Relaxed structures: P42/mnm GeO2(100) on I-42d SiO2(110)

4 cells of GeO2(100) on 2 of SiO2(110), with [011] along [1-11]; the film is strained by +4.8% and −4.9% in the plane and +0.6% along its normal. The learned potential PET-MAD placed the film on the substrate, for up to three pairs of terminations. DFT then relaxed up to 6 Å on each side of the interface, with the rest of the substrate held and the rest of the film rigid, and the same atoms of each slab alone.

The strained slab of P42/mnm GeO2(100) alone (32 Ge and 64 O atoms), relaxed in r2SCAN+rVV10:
96
Lattice="5.025 0 0 -0.5495 10.0349 0 0 0 30.72" pbc="T T F"
O 3.696 2.507 6.656
O 2.302 5.016 6.655
O 0.909 7.525 6.656
O -0.486 10.033 6.656
Ge 3.956 0.979 7.612
Ge 2.563 3.488 7.612
Ge 1.169 5.997 7.612
Ge -0.224 8.505 7.612
O 2.365 1.459 8.361
O 0.972 3.969 8.36
O 4.603 6.476 8.36
O 3.209 8.985 8.361
O -0.079 1.557 9.036
O 3.553 4.066 9.035
O 2.159 6.574 9.036
O 0.765 9.083 9.037
Ge 1.429 0.801 9.824
Ge 0.036 3.311 9.823
Ge 3.667 5.819 9.823
Ge 2.274 8.328 9.824
O 2.867 0.02 10.654
O 1.474 2.529 10.653
O 0.08 5.038 10.654
O 3.712 7.545 10.653
O 0.353 0.034 11.209
O 3.984 2.542 11.209
O 2.592 5.052 11.21
O 1.198 7.56 11.21
Ge 3.944 0.8 12.04
Ge 2.55 3.309 12.04
Ge 1.157 5.818 12.04
Ge -0.237 8.327 12.04
O 2.519 1.573 12.886
O 1.125 4.081 12.886
O -0.268 6.59 12.886
O 3.363 9.099 12.886
O 0.006 1.571 13.407
O 3.637 4.08 13.407
O 2.244 6.589 13.407
O 0.85 9.097 13.407
Ge 1.431 0.801 14.253
Ge 0.037 3.31 14.253
Ge 3.669 5.819 14.253
Ge 2.275 8.327 14.253
O 2.856 0.028 15.099
O 1.462 2.537 15.099
O 0.068 5.045 15.099
O 3.7 7.554 15.099
O 0.344 0.028 15.62
O 3.976 2.537 15.62
O 2.582 5.046 15.62
O 1.188 7.554 15.62
Ge 3.944 0.8 16.466
Ge 2.55 3.309 16.466
Ge 1.157 5.818 16.466
Ge -0.237 8.327 16.466
O 2.519 1.573 17.312
O 1.125 4.081 17.312
O -0.268 6.59 17.312
O 3.363 9.099 17.312
O 0.006 1.571 17.834
O 3.637 4.08 17.834
O 2.244 6.589 17.834
O 0.85 9.097 17.834
Ge 1.431 0.801 18.679
Ge 0.037 3.31 18.679
Ge 3.669 5.819 18.679
Ge 2.275 8.327 18.679
O 2.866 0.035 19.511
O 1.472 2.544 19.511
O 0.079 5.052 19.511
O 3.71 7.561 19.511
O 0.354 0.022 20.069
O 3.985 2.53 20.069
O 2.592 5.039 20.069
O 1.198 7.548 20.069
Ge 3.94 0.805 20.898
Ge 2.547 3.313 20.898
Ge 1.153 5.822 20.898
Ge -0.24 8.331 20.898
O 2.431 1.559 21.684
O 1.037 4.068 21.684
O -0.356 6.576 21.684
O 3.275 9.085 21.684
O 4.875 1.462 22.362
O 3.482 3.971 22.362
O 2.088 6.48 22.362
O 0.694 8.989 22.362
Ge 1.441 0.982 23.109
Ge 0.047 3.491 23.109
Ge 3.678 6 23.109
Ge 2.285 8.508 23.109
O 2.575 0.003 24.065
O 1.181 2.512 24.065
O -0.212 5.021 24.065
O 3.419 7.529 24.065
